Relaxed structures from a DFT study of Y on Ru's site at the basal ⟨a⟩ edge dislocation in Ru (P63/mmc)

They can include metastable forms and reference structures, such as a clean host or a free molecule. Learned potentials proposed many of the starting structures, and made any amorphous part.

The defect in the dipole's cell (Ru743Y), relaxed in PBEsol with the first 502 atoms held:
744
Lattice="41.8698 0 0 0.0729 25.5336 2.3305 0 0 9.3219" pbc="T T T"
Ru 9.901 5.577 0.554
Ru 4.471 1.298 0.74
Ru 15.733 1.311 0.733
Ru 7.262 1.406 0.698
Ru 10.095 1.443 0.69
Ru 12.938 1.419 0.696
Ru 4.173 5.471 0.749
Ru 16.022 5.474 0.738
Ru 7.103 5.578 0.681
Ru 13.245 5.621 0.669
Ru 24.102 0.865 0.804
Ru 21.319 1.009 0.784
Ru 1.676 1.15 0.764
Ru 18.534 1.159 0.763
Ru 29.698 4.915 0.788
Ru 26.981 4.971 0.786
Ru 35.134 4.976 0.785
Ru 24.264 5.072 0.781
Ru 37.849 5.077 0.781
Ru 21.541 5.201 0.775
Ru 40.57 5.202 0.775
Ru 1.43 5.335 0.768
Ru 18.815 5.339 0.767
Ru 8.628 3.496 1.405
Ru 11.547 3.532 1.365
Ru 0.19 3.17 1.537
Ru 20.036 3.173 1.536
Ru 2.963 3.311 1.514
Ru 17.249 3.324 1.504
Ru 5.788 3.47 1.456
Ru 14.428 3.473 1.461
Ru 31.063 7.032 1.546
Ru 25.691 7.139 1.548
Ru 28.376 7.061 1.546
Ru 33.751 7.065 1.547
Ru 36.436 7.144 1.549
Ru 25.809 11.398 1.529
Ru 23.187 11.537 1.545
Ru 23.345 15.846 1.531
Ru 25.554 2.906 1.566
Ru 22.799 3.031 1.552
Ru 23.013 7.254 1.551
Ru 39.115 7.257 1.551
Ru 20.35 7.39 1.56
Ru 41.782 7.389 1.557
Ru 2.553 7.53 1.575
Ru 17.712 7.539 1.58
Ru 5.15 7.698 1.622
Ru 15.136 7.723 1.636
Ru 20.576 11.691 1.563
Ru 41.578 11.687 1.561
Ru 2.316 11.837 1.58
Ru 17.971 11.848 1.583
Ru 4.92 11.984 1.602
Ru 15.368 11.998 1.605
Ru 7.533 12.089 1.621
Ru 10.146 12.115 1.636
Ru 12.755 12.094 1.623
Ru 20.738 16.004 1.55
Ru 2.19 16.139 1.56
Ru 18.112 16.15 1.561
Ru 4.835 16.262 1.568
Ru 7.493 16.35 1.574
Ru 15.468 16.273 1.569
Ru 10.153 16.38 1.577
Ru 12.812 16.356 1.575
Ru 7.663 7.888 1.708
Ru 12.62 7.874 1.74
Ru 10.159 7.818 1.769
Ru 11.422 5.6 2.842
Ru 8.68 5.588 2.918
Ru 8.665 1.425 3.028
Ru 11.523 1.447 3.008
Ru 14.332 1.374 3.049
Ru 5.598 5.536 3.048
Ru 22.711 0.936 3.125
Ru 0.287 1.079 3.105
Ru 19.927 1.083 3.104
Ru 3.072 1.224 3.084
Ru 17.135 1.235 3.081
Ru 5.876 1.366 3.051
Ru 28.34 4.937 3.118
Ru 31.057 4.91 3.119
Ru 25.622 5.018 3.114
Ru 36.492 5.023 3.114
Ru 22.904 5.135 3.109
Ru 39.209 5.138 3.109
Ru 0.062 5.268 3.103
Ru 20.179 5.269 3.102
Ru 2.804 5.402 3.094
Ru 17.424 5.408 3.087
Ru 14.637 5.551 3.055
Ru 28.409 9.181 3.082
Ru 31.069 9.156 3.08
Ru 33.728 9.185 3.083
Ru 25.753 9.265 3.088
Ru 36.386 9.271 3.089
Ru 23.11 9.389 3.096
Ru 39.031 9.393 3.096
Ru 20.483 9.535 3.108
Ru 41.662 9.532 3.106
Ru 2.405 9.682 3.123
Ru 17.877 9.694 3.126
Ru 23.251 13.691 3.074
Ru 20.646 13.848 3.094
Ru 2.259 13.991 3.11
Ru 18.035 14.002 3.112
Ru 4.883 14.128 3.126
Ru 15.413 14.139 3.127
Ru 7.516 14.218 3.138
Ru 12.781 14.225 3.141
Ru 10.149 14.255 3.145
Ru 20.871 18.149 3.099
Ru 18.208 18.285 3.106
Ru 4.784 18.389 3.108
Ru 15.529 18.399 3.109
Ru 7.47 18.469 3.11
Ru 10.157 18.503 3.111
Ru 12.845 18.476 3.11
Ru 21.185 22.365 3.122
Ru 18.419 22.509 3.104
Ru 4.67 22.621 3.091
Ru 15.664 22.633 3.09
Ru 7.418 22.709 3.08
Ru 10.166 22.745 3.076
Ru 12.916 22.717 3.08
Ru 4.992 9.849 3.151
Ru 15.295 9.866 3.158
Ru 7.577 9.971 3.202
Ru 10.145 9.992 3.228
Ru 12.716 9.982 3.209
Ru 10.095 3.496 3.707
Ru 12.965 3.523 3.729
Ru 4.374 3.387 3.818
Ru 15.847 3.402 3.819
Ru 7.219 3.535 3.766
Ru 6.004 24.78 3.836
Ru 14.339 24.794 3.835
Ru 8.776 24.852 3.818
Ru 11.563 24.857 3.816
Ru 26.929 2.857 3.902
Ru 24.178 2.965 3.89
Ru 21.42 3.101 3.875
Ru 40.679 3.101 3.876
Ru 1.574 3.241 3.858
Ru 18.645 3.248 3.851
Ru 29.719 7.038 3.877
Ru 32.407 7.041 3.877
Ru 27.032 7.095 3.877
Ru 35.094 7.098 3.878
Ru 24.351 7.192 3.88
Ru 37.776 7.198 3.88
Ru 21.679 7.32 3.885
Ru 40.451 7.322 3.884
Ru 1.236 7.458 3.894
Ru 19.028 7.463 3.896
Ru 3.858 7.61 3.922
Ru 16.419 7.627 3.931
Ru 27.124 11.348 3.852
Ru 24.496 11.463 3.868
Ru 21.881 11.614 3.884
Ru 1.012 11.762 3.901
Ru 19.273 11.769 3.903
Ru 3.618 11.914 3.922
Ru 16.671 11.926 3.925
Ru 6.225 12.043 3.942
Ru 14.065 12.057 3.946
Ru 22.046 15.927 3.871
Ru 19.427 16.079 3.886
Ru 3.511 16.205 3.895
Ru 16.792 16.215 3.895
Ru 6.163 16.311 3.901
Ru 14.141 16.321 3.902
Ru 8.823 16.374 3.906
Ru 11.482 16.376 3.906
Ru 22.414 20.2 3.89
Ru 19.677 20.339 3.882
Ru 3.369 20.455 3.876
Ru 16.955 20.466 3.876
Ru 6.086 20.557 3.871
Ru 8.803 20.618 3.868
Ru 11.521 20.618 3.868
Ru 14.239 20.567 3.871
Ru 22.684 24.381 3.895
Ru 19.899 24.53 3.872
Ru 3.228 24.663 3.855
Ru 17.116 24.674 3.852
Ru 6.408 7.809 3.983
Ru 13.884 7.835 4.021
Ru 8.841 12.116 3.961
Ru 11.449 12.112 3.962
Ru 8.9 7.882 4.086
Ru 11.399 7.853 4.086
Ru 10.269 5.571 5.209
Ru 13.051 5.58 5.301
Ru 21.319 1.009 5.445
Ru 1.677 1.151 5.426
Ru 18.533 1.158 5.423
Ru 4.471 1.296 5.399
Ru 15.732 1.314 5.398
Ru 7.263 1.408 5.362
Ru 10.099 1.441 5.35
Ru 12.938 1.415 5.354
Ru 29.699 4.918 5.45
Ru 26.981 4.971 5.446
Ru 35.133 4.976 5.447
Ru 24.264 5.072 5.442
Ru 37.85 5.078 5.442
Ru 21.542 5.2 5.436
Ru 40.57 5.203 5.437
Ru 1.424 5.335 5.429
Ru 18.805 5.34 5.428
Ru 4.2 5.466 5.408
Ru 16.055 5.485 5.403
Ru 6.974 5.611 5.356
Ru 27.08 9.217 5.416
Ru 29.738 9.161 5.411
Ru 32.398 9.161 5.412
Ru 35.058 9.222 5.416
Ru 24.429 9.324 5.422
Ru 37.711 9.328 5.423
Ru 21.794 9.461 5.431
Ru 40.349 9.462 5.431
Ru 1.101 9.605 5.444
Ru 19.177 9.613 5.447
Ru 24.552 13.614 5.393
Ru 21.949 13.77 5.415
Ru 0.951 13.918 5.433
Ru 19.341 13.926 5.434
Ru 3.57 14.062 5.449
Ru 22.193 18.076 5.422
Ru 19.542 18.219 5.433
Ru 3.444 18.335 5.437
Ru 16.87 18.346 5.438
Ru 6.126 18.435 5.439
Ru 14.188 18.442 5.44
Ru 8.813 18.493 5.441
Ru 11.502 18.498 5.441
Ru 19.799 22.439 5.442
Ru 3.295 22.563 5.428
Ru 17.041 22.574 5.428
Ru 6.044 22.671 5.416
Ru 8.793 22.734 5.408
Ru 11.54 22.739 5.406
Ru 14.29 22.681 5.415
Ru 24.102 0.865 5.465
Ru 3.703 9.761 5.466
Ru 16.585 9.782 5.469
Ru 6.28 9.925 5.505
Ru 14.003 9.938 5.516
Ru 16.725 14.076 5.45
Ru 6.198 14.183 5.463
Ru 8.833 14.246 5.474
Ru 14.098 14.19 5.466
Ru 11.465 14.251 5.474
Ru 22.573 22.291 5.466
Ru 8.864 9.995 5.552
Ru 11.425 9.997 5.553
Ru 8.654 3.524 6.037
Ru 5.778 3.46 6.131
Ru 11.563 3.492 6.06
Ru 14.411 3.491 6.104
Ru 10.173 24.868 6.145
Ru 25.555 2.905 6.227
Ru 22.8 3.03 6.213
Ru 0.189 3.17 6.199
Ru 20.034 3.174 6.195
Ru 2.968 3.313 6.171
Ru 17.253 3.323 6.17
Ru 31.063 7.032 6.207
Ru 25.691 7.139 6.209
Ru 28.375 7.061 6.207
Ru 33.75 7.065 6.208
Ru 36.436 7.144 6.209
Ru 23.013 7.254 6.212
Ru 39.115 7.258 6.212
Ru 20.35 7.39 6.219
Ru 41.782 7.389 6.219
Ru 2.556 7.528 6.234
Ru 17.717 7.541 6.242
Ru 25.809 11.4 6.19
Ru 23.187 11.538 6.206
Ru 20.576 11.691 6.224
Ru 41.578 11.687 6.222
Ru 2.316 11.837 6.241
Ru 17.971 11.849 6.244
Ru 23.345 15.846 6.192
Ru 20.739 16.005 6.21
Ru 2.19 16.139 6.221
Ru 18.112 16.15 6.222
Ru 4.835 16.262 6.229
Ru 7.493 16.349 6.235
Ru 15.468 16.273 6.23
Ru 10.152 16.38 6.238
Ru 12.812 16.356 6.235
Ru 21.04 20.27 6.215
Ru 18.316 20.404 6.209
Ru 4.727 20.509 6.204
Ru 15.597 20.52 6.204
Ru 7.445 20.594 6.2
Ru 10.162 20.626 6.198
Ru 12.879 20.6 6.2
Ru 24.083 24.305 6.236
Ru 21.291 24.456 6.213
Ru 1.84 24.595 6.194
Ru 18.507 24.604 6.193
Ru 4.617 24.726 6.174
Ru 15.727 24.736 6.174
Ru 7.388 24.823 6.159
Ru 12.949 24.831 6.153
Ru 5.148 7.696 6.282
Ru 15.139 7.734 6.302
Ru 4.92 11.984 6.263
Ru 15.369 11.998 6.266
Ru 7.533 12.088 6.28
Ru 10.145 12.115 6.297
Ru 12.755 12.094 6.286
Ru 10.139 7.82 6.431
Ru 7.669 7.877 6.381
Ru 12.633 7.89 6.387
Ru 8.727 5.606 7.514
Ru 11.46 5.591 7.553
Ru 3.073 1.223 7.745
Ru 17.135 1.237 7.741
Ru 5.872 1.363 7.715
Ru 8.673 1.441 7.674
Ru 11.529 1.432 7.689
Ru 14.325 1.382 7.705
Ru 5.578 5.539 7.727
Ru 14.614 5.551 7.693
Ru 28.409 9.181 7.743
Ru 31.068 9.156 7.74
Ru 33.728 9.184 7.744
Ru 25.753 9.266 7.749
Ru 23.251 13.691 7.735
Ru 7.418 22.709 7.742
Ru 10.167 22.744 7.737
Ru 12.915 22.716 7.74
Ru 22.712 0.935 7.785
Ru 0.286 1.079 7.766
Ru 19.926 1.083 7.765
Ru 28.34 4.937 7.779
Ru 31.057 4.91 7.78
Ru 25.622 5.018 7.775
Ru 36.492 5.023 7.775
Ru 22.904 5.135 7.77
Ru 39.209 5.138 7.77
Ru 0.06 5.268 7.764
Ru 20.178 5.269 7.763
Ru 2.807 5.401 7.752
Ru 17.427 5.41 7.752
Ru 36.386 9.271 7.75
Ru 23.109 9.389 7.757
Ru 39.031 9.393 7.757
Ru 20.483 9.535 7.768
Ru 41.662 9.532 7.768
Ru 2.405 9.682 7.783
Ru 17.878 9.694 7.788
Ru 4.992 9.846 7.812
Ru 15.296 9.871 7.82
Ru 20.646 13.849 7.755
Ru 2.259 13.991 7.771
Ru 18.035 14.002 7.772
Ru 4.883 14.127 7.786
Ru 15.413 14.14 7.789
Ru 7.516 14.219 7.8
Ru 12.781 14.225 7.801
Ru 10.149 14.255 7.806
Ru 20.871 18.149 7.758
Ru 18.207 18.285 7.767
Ru 4.785 18.389 7.769
Ru 15.53 18.399 7.77
Ru 7.469 18.47 7.771
Ru 10.158 18.503 7.772
Ru 12.845 18.476 7.771
Ru 21.182 22.366 7.782
Ru 18.419 22.508 7.765
Ru 4.671 22.622 7.751
Ru 15.664 22.633 7.752
Ru 7.572 9.978 7.861
Ru 10.147 9.992 7.889
Ru 12.711 9.979 7.872
Ru 7.233 3.523 8.403
Ru 10.09 3.501 8.373
Ru 12.978 3.547 8.415
Ru 21.419 3.101 8.536
Ru 40.678 3.101 8.538
Ru 1.576 3.241 8.517
Ru 18.647 3.249 8.515
Ru 4.365 3.387 8.488
Ru 15.836 3.402 8.469
Ru 29.719 7.039 8.538
Ru 32.407 7.04 8.538
Ru 27.032 7.094 8.539
Ru 35.094 7.1 8.539
Ru 24.351 7.193 8.541
Ru 37.776 7.197 8.541
Ru 21.679 7.32 8.545
Ru 40.451 7.322 8.545
Ru 27.124 11.346 8.514
Ru 24.496 11.464 8.529
Ru 21.881 11.613 8.545
Ru 22.045 15.927 8.533
Ru 19.428 16.078 8.547
Ru 19.678 20.338 8.543
Ru 3.37 20.455 8.537
Ru 16.956 20.466 8.537
Ru 6.086 20.557 8.532
Ru 8.803 20.615 8.529
Ru 11.521 20.622 8.529
Ru 14.238 20.566 8.532
Ru 19.899 24.531 8.533
Ru 3.229 24.663 8.515
Ru 17.116 24.675 8.513
Ru 6.003 24.781 8.498
Ru 8.778 24.85 8.479
Ru 14.338 24.793 8.495
Ru 11.565 24.858 8.479
Ru 26.929 2.857 8.563
Ru 24.178 2.964 8.551
Ru 1.237 7.458 8.554
Ru 19.03 7.463 8.559
Ru 3.858 7.607 8.583
Ru 16.42 7.631 8.595
Ru 1.012 11.762 8.562
Ru 19.273 11.769 8.564
Ru 3.618 11.912 8.583
Ru 16.671 11.928 8.587
Ru 6.224 12.047 8.604
Ru 8.841 12.112 8.62
Ru 11.449 12.118 8.625
Ru 14.064 12.053 8.607
Ru 3.511 16.204 8.556
Ru 16.792 16.216 8.557
Ru 6.163 16.312 8.562
Ru 14.141 16.32 8.564
Ru 8.823 16.373 8.567
Ru 11.483 16.377 8.567
Ru 22.405 20.2 8.551
Ru 22.684 24.38 8.554
Ru 6.411 7.811 8.66
Ru 13.888 7.837 8.66
Ru 8.905 7.877 8.739
Ru 11.405 7.865 8.753
Ru 27.08 9.218 10.076
Ru 29.738 9.159 10.072
Ru 32.398 9.162 10.073
Ru 35.058 9.221 10.077
Ru 24.429 9.323 10.083
Ru 37.71 9.328 10.084
Ru 21.794 9.461 10.093
Ru 40.349 9.461 10.092
Ru 1.102 9.605 10.105
Ru 19.177 9.613 10.107
Ru 3.701 9.763 10.126
Ru 16.581 9.779 10.133
Ru 24.551 13.611 10.053
Ru 21.949 13.771 10.076
Ru 0.951 13.918 10.094
Ru 19.341 13.926 10.095
Ru 3.57 14.063 10.11
Ru 16.725 14.075 10.112
Ru 6.198 14.181 10.124
Ru 8.833 14.248 10.134
Ru 11.465 14.249 10.136
Ru 14.098 14.192 10.126
Ru 22.192 18.076 10.081
Ru 19.542 18.219 10.095
Ru 3.444 18.335 10.098
Ru 16.87 18.346 10.099
Ru 6.126 18.434 10.101
Ru 14.188 18.444 10.101
Ru 8.813 18.495 10.102
Ru 11.502 18.497 10.102
Ru 22.571 22.291 10.124
Ru 19.8 22.439 10.104
Ru 3.295 22.563 10.089
Ru 17.041 22.575 10.089
Ru 6.044 22.671 10.077
Ru 8.793 22.735 10.068
Ru 11.541 22.739 10.069
Ru 14.289 22.68 10.076
Ru 6.283 9.923 10.167
Ru 14.004 9.938 10.177
Ru 8.863 10.001 10.21
Ru 11.424 9.991 10.218
Ru 4.617 24.724 10.837
Ru 15.725 24.739 10.833
Ru 7.392 24.823 10.816
Ru 12.953 24.833 10.817
Ru 10.167 24.869 10.807
Ru 21.041 20.27 10.877
Ru 18.316 20.404 10.87
Ru 4.728 20.509 10.865
Ru 15.597 20.52 10.865
Ru 7.445 20.593 10.861
Ru 10.162 20.626 10.859
Ru 12.88 20.6 10.861
Ru 24.082 24.303 10.898
Ru 21.292 24.456 10.874
Ru 1.84 24.595 10.855
Ru 18.506 24.604 10.854
Ru 29.633 0.695 0.83
Ru 32.424 0.672 0.829
Ru 35.203 0.736 0.814
Ru 26.866 0.761 0.818
Ru 37.989 0.87 0.798
Ru 40.766 1.009 0.783
Ru 32.418 4.919 0.788
Ru 31.094 15.531 1.447
Ru 33.665 15.53 1.443
Ru 28.44 11.311 1.52
Ru 31.073 11.275 1.515
Ru 33.709 11.308 1.518
Ru 36.343 11.392 1.532
Ru 38.967 11.533 1.546
Ru 28.52 15.553 1.473
Ru 25.936 15.683 1.509
Ru 36.253 15.654 1.504
Ru 38.834 15.839 1.537
Ru 28.298 2.828 1.575
Ru 31.049 2.795 1.577
Ru 33.795 2.807 1.574
Ru 36.542 2.908 1.564
Ru 39.298 3.033 1.552
Ru 41.439 15.996 1.552
Ru 33.611 17.562 2.885
Ru 31.157 17.718 2.923
Ru 28.469 13.439 3.042
Ru 31.083 13.409 3.029
Ru 33.697 13.429 3.039
Ru 28.634 17.653 2.952
Ru 26.114 17.836 3.042
Ru 36.117 17.791 3.033
Ru 25.482 0.812 3.14
Ru 36.595 0.798 3.139
Ru 39.375 0.935 3.123
Ru 33.774 4.942 3.115
Ru 25.857 13.546 3.056
Ru 36.313 13.532 3.056
Ru 38.917 13.681 3.075
Ru 41.52 13.84 3.094
Ru 23.514 17.997 3.082
Ru 38.694 17.99 3.078
Ru 41.324 18.142 3.099
Ru 2.11 18.274 3.105
Ru 23.951 22.219 3.144
Ru 38.251 22.223 3.141
Ru 41.038 22.363 3.118
Ru 1.919 22.5 3.104
Ru 28.254 0.717 3.157
Ru 31.036 0.671 3.167
Ru 33.811 0.692 3.152
Ru 29.582 22.046 3.248
Ru 26.734 22.076 3.182
Ru 32.377 22.085 3.21
Ru 35.497 22.112 3.167
Ru 29.757 11.281 3.846
Ru 32.391 11.28 3.846
Ru 29.81 15.526 3.78
Ru 32.37 15.515 3.783
Ru 27.231 15.611 3.822
Ru 34.967 15.582 3.813
Ru 29.675 2.802 3.907
Ru 32.423 2.797 3.907
Ru 35.167 2.858 3.898
Ru 37.919 2.966 3.888
Ru 35.027 11.346 3.854
Ru 37.657 11.458 3.87
Ru 40.275 11.609 3.885
Ru 37.545 15.744 3.853
Ru 24.648 15.768 3.853
Ru 40.135 15.919 3.875
Ru 0.88 16.069 3.887
Ru 37.097 20.04 3.91
Ru 25.145 20.059 3.91
Ru 39.801 20.197 3.883
Ru 0.656 20.33 3.881
Ru 28.238 24.139 3.946
Ru 33.917 24.086 3.942
Ru 25.464 24.241 3.918
Ru 36.755 24.249 3.919
Ru 39.541 24.382 3.889
Ru 0.451 24.525 3.872
Y 33.906 19.931 4.033
Ru 27.981 19.957 3.964
Ru 31.053 24.123 3.967
Ru 30.747 19.925 4.101
Ru 29.876 17.633 5.25
Ru 32.378 17.623 5.277
Ru 27.376 17.731 5.34
Ru 40.766 1.008 5.443
Ru 32.416 4.919 5.448
Ru 29.774 13.411 5.363
Ru 32.388 13.406 5.363
Ru 27.159 13.485 5.378
Ru 35.007 13.466 5.379
Ru 37.617 13.606 5.396
Ru 40.217 13.763 5.416
Ru 34.893 17.627 5.366
Ru 24.816 17.919 5.395
Ru 37.396 17.918 5.396
Ru 40.004 18.069 5.425
Ru 0.777 18.21 5.432
Ru 0.541 22.433 5.44
Ru 29.639 0.687 5.489
Ru 32.43 0.677 5.495
Ru 35.202 0.742 5.479
Ru 26.867 0.759 5.478
Ru 37.986 0.865 5.46
Ru 28.164 22.028 5.545
Ru 25.348 22.145 5.491
Ru 36.829 22.131 5.48
Ru 39.649 22.291 5.459
Ru 31.074 22.007 5.581
Ru 33.962 22.075 5.623
Ru 31.089 15.516 6.107
Ru 33.663 15.525 6.13
Ru 28.518 15.552 6.135
Ru 28.3 2.828 6.234
Ru 31.048 2.79 6.237
Ru 33.796 2.821 6.235
Ru 36.543 2.905 6.224
Ru 39.298 3.033 6.212
Ru 28.439 11.312 6.181
Ru 31.074 11.274 6.175
Ru 33.708 11.306 6.182
Ru 36.344 11.394 6.192
Ru 38.967 11.534 6.207
Ru 36.259 15.646 6.172
Ru 25.937 15.685 6.169
Ru 38.837 15.839 6.197
Ru 41.439 15.997 6.212
Ru 23.775 20.126 6.229
Ru 38.428 20.129 6.223
Ru 41.17 20.264 6.216
Ru 2.013 20.395 6.209
Ru 38.138 24.3 6.229
Ru 40.932 24.454 6.212
Ru 35.741 19.948 6.302
Ru 26.54 19.996 6.26
Ru 29.666 24.099 6.277
Ru 32.491 24.098 6.297
Ru 26.855 24.181 6.262
Ru 35.348 24.181 6.258
Ru 29.535 19.955 6.39
Ru 32.232 19.877 6.571
Ru 28.628 17.65 7.626
Ru 31.131 17.69 7.557
Ru 33.585 17.66 7.599
Ru 28.467 13.437 7.703
Ru 31.081 13.409 7.691
Ru 33.696 13.433 7.704
Ru 25.856 13.546 7.717
Ru 36.312 13.528 7.719
Ru 38.916 13.683 7.737
Ru 26.112 17.837 7.701
Ru 36.116 17.786 7.692
Ru 23.512 17.997 7.743
Ru 38.689 17.995 7.742
Ru 28.253 0.721 7.815
Ru 31.031 0.67 7.819
Ru 33.817 0.698 7.814
Ru 25.481 0.811 7.802
Ru 36.593 0.802 7.799
Ru 39.377 0.938 7.781
Ru 33.774 4.938 7.778
Ru 41.52 13.841 7.755
Ru 41.322 18.142 7.759
Ru 2.111 18.275 7.766
Ru 26.745 22.074 7.848
Ru 35.432 22.057 7.842
Ru 23.948 22.22 7.804
Ru 38.253 22.217 7.803
Ru 41.032 22.362 7.778
Ru 1.92 22.5 7.765
Ru 29.556 22.043 7.895
Ru 32.505 21.997 7.929
Ru 32.372 15.527 8.432
Ru 37.92 2.969 8.548
Ru 29.757 11.282 8.507
Ru 32.391 11.282 8.507
Ru 35.026 11.342 8.516
Ru 37.657 11.462 8.53
Ru 40.275 11.608 8.545
Ru 29.805 15.517 8.45
Ru 27.227 15.608 8.481
Ru 34.958 15.585 8.471
Ru 24.647 15.768 8.514
Ru 37.542 15.75 8.515
Ru 40.134 15.92 8.535
Ru 0.879 16.069 8.548
Ru 39.811 20.195 8.549
Ru 0.654 20.331 8.542
Ru 0.449 24.525 8.533
Ru 29.675 2.805 8.566
Ru 32.422 2.797 8.567
Ru 35.169 2.857 8.561
Ru 34.214 19.923 8.635
Ru 27.986 19.953 8.634
Ru 25.14 20.06 8.571
Ru 37.023 20.059 8.58
Ru 28.24 24.142 8.607
Ru 31.073 24.09 8.611
Ru 33.93 24.102 8.621
Ru 25.465 24.24 8.578
Ru 36.738 24.229 8.573
Ru 39.541 24.38 8.55
Ru 30.75 19.954 8.747
Ru 29.869 17.635 9.926
Ru 32.375 17.645 9.917
Ru 29.775 13.413 10.027
Ru 32.385 13.407 10.02
Ru 27.159 13.485 10.039
Ru 35.008 13.474 10.038
Ru 27.373 17.724 9.995
Ru 34.857 17.697 9.977
Ru 37.616 13.604 10.057
Ru 40.216 13.765 10.077
Ru 24.815 17.918 10.058
Ru 37.402 17.9 10.055
Ru 40.002 18.071 10.084
Ru 0.778 18.209 10.094
Ru 39.644 22.29 10.119
Ru 0.543 22.433 10.101
Ru 28.171 22.032 10.211
Ru 31.016 22.042 10.232
Ru 25.344 22.145 10.151
Ru 36.851 22.154 10.152
Ru 33.949 21.941 10.266
Ru 35.719 19.948 10.875
Ru 26.541 19.997 10.918
Ru 23.775 20.126 10.889
Ru 38.422 20.126 10.881
Ru 41.171 20.265 10.875
Ru 2.012 20.395 10.87
Ru 29.647 24.122 10.943
Ru 32.514 24.107 10.922
Ru 26.857 24.182 10.923
Ru 35.321 24.162 10.905
Ru 38.145 24.311 10.89
Ru 40.93 24.454 10.872
Ru 32.233 19.913 10.969
Ru 29.533 19.955 11.057
